Relaxed surfaces of InAlO3 (R3m)

Miller indices refer to the conventional cell with roughly a = 3.2 Å, c = 17.8 Å. A slab's termination, or an adsorbate's site, needn't be the most stable one. Unless it was free, the lattice is the bulk crystal's, which may come from another functional.

A (01-15) slab (6 Al, 6 In and 18 O atoms), relaxed in r2SCAN with the first 13 atoms held:
30
Lattice="3.2404 0 0 1.6202 7.5888 0 0 0 27.2817" pbc="T T F"
O 3.24 4.737 11.272
O 3.24 2.107 11.59
In 1.62 0.68 11.66
O 1.62 6.809 11.706
Al 3.24 3.597 12.756
O 1.62 3.007 13.482
O 1.62 0.378 13.8
O 3.24 5.08 13.916
In 1.62 6.539 13.87
Al 1.62 1.868 14.966
O 3.24 1.278 15.692
O 1.62 6.237 16.01
In 3.24 4.809 16.08
O 3.24 5.954 7.104
O 3.24 3.152 7.214
In 1.62 4.497 7.269
Al 3.24 6.935 8.553
O 1.62 0.983 9.247
O 1.62 6.402 9.195
In 3.24 2.484 9.283
O 1.62 3.851 9.429
Al 1.62 5.263 10.639
O 1.62 3.357 16.1
Al 3.24 0.206 17.226
O 3.24 7.242 17.799
In 1.62 2.958 18.258
O 3.24 4.435 18.264
O 3.24 1.678 18.375
Al 3.24 6.041 19.183
O 1.62 6.104 19.795

A (11-20) slab (7 Al, 7 In and 21 O atoms), relaxed in r2SCAN:
35
Lattice="5.6125 0 0 1.8708 5.9762 0 0 0 24.0612" pbc="T T F"
O 2.822 4.219 6.465
O 3.804 1.078 7.042
In 7.39 5.805 7.101
Al 3.662 2.928 7.327
O 5.291 3.334 7.634
O 1.013 1.039 8.525
In 2.93 0.117 8.751
Al 6.536 3.071 8.823
O 2.76 2.93 8.927
O 6.644 4.971 8.903
O 3.89 4.916 10.336
In 0.159 0.117 10.395
O 3.866 1.131 10.417
Al 3.855 3.016 10.417
O 5.739 2.931 10.474
O 1.144 1.104 12.031
Al 1.105 3.029 12.031
O 2.963 3.05 12.031
O 6.717 4.914 12.031
In 4.847 5.961 12.031
O 3.866 1.131 13.644
O 5.739 2.931 13.587
Al 3.855 3.016 13.644
In 0.159 0.117 13.667
O 3.89 4.916 13.725
O 2.76 2.93 15.134
Al 6.536 3.071 15.238
O 6.644 4.971 15.158
In 2.93 0.117 15.311
O 1.013 1.039 15.536
O 5.291 3.334 16.427
Al 3.662 2.928 16.734
O 3.804 1.078 17.019
In 7.39 5.805 16.96
O 2.822 4.219 17.596

A (0 1 -1 11) slab (8 Al, 8 In and 24 O atoms), relaxed in r2SCAN with the first 15 atoms held:
40
Lattice="3.2404 0 0 1.6202 11.8992 0 0 0 25.8516" pbc="T T F"
O 3.24 3.316 10.953
Al 1.62 6.693 11.18
O 3.24 10.065 11.398
O 3.24 5.875 11.635
In 1.62 11.437 11.898
O 1.62 0.889 12.362
Al 3.24 4.266 12.589
O 1.62 7.638 12.808
O 1.62 3.449 13.044
In 3.24 9.01 13.307
O 1.62 10.362 13.772
Al 1.62 1.839 13.998
O 3.24 5.212 14.217
O 3.24 1.022 14.453
In 1.62 6.583 14.716
O 3.24 5.984 7.221
O 1.62 0.193 7.622
In 1.62 7.172 7.8
Al 3.24 0.436 8.157
O 3.24 8.631 8.245
O 1.62 3.096 8.589
In 3.24 4.495 8.84
O 1.62 5.836 9.543
O 3.24 0.597 9.92
Al 3.24 8.96 9.95
O 1.62 8.291 10.347
In 1.62 2.108 10.493
O 3.24 7.935 15.185
Al 1.62 11.415 15.511
O 1.62 2.835 15.59
O 3.24 10.58 15.867
In 3.24 4.149 16.23
O 1.62 5.641 16.646
Al 3.24 8.985 16.639
O 3.24 0.373 17.106
O 1.62 8.589 17.289
In 1.62 1.702 17.501
O 3.24 2.994 17.99
Al 1.62 6.831 18.052
O 3.24 6.828 18.619

A (01-12) slab (6 Al, 6 In and 18 O atoms), relaxed in r2SCAN with the first 10 atoms held:
30
Lattice="3.2404 0 0 0 6.2622 0 0 0 29.1833" pbc="T T F"
O 0 5.069 12.526
Al 0 0.612 13.091
In 1.62 3.758 13.096
O 0 2.409 13.654
O 1.62 0.317 13.979
O 1.62 4.231 15.204
In 0 2.92 15.774
Al 1.62 6.036 15.77
O 1.62 1.571 16.332
O 0 5.74 16.657
O 0 0.691 7.005
In 1.62 5.592 7.466
O 0 4.061 7.578
Al 0 2.277 7.84
O 1.62 2.073 8.691
O 1.62 5.876 9.666
Al 1.62 1.463 10.421
In 0 4.674 10.423
O 1.62 3.28 10.937
O 0 1.111 11.243
O 0 3.389 17.853
In 1.62 2.115 18.523
Al 0 5.217 18.46
O 0 0.756 19.004
O 1.62 4.915 19.258
O 1.62 2.524 20.644
Al 1.62 4.486 21.098
In 0 1.188 21.189
O 1.62 0.008 21.723
O 0 4.22 21.667
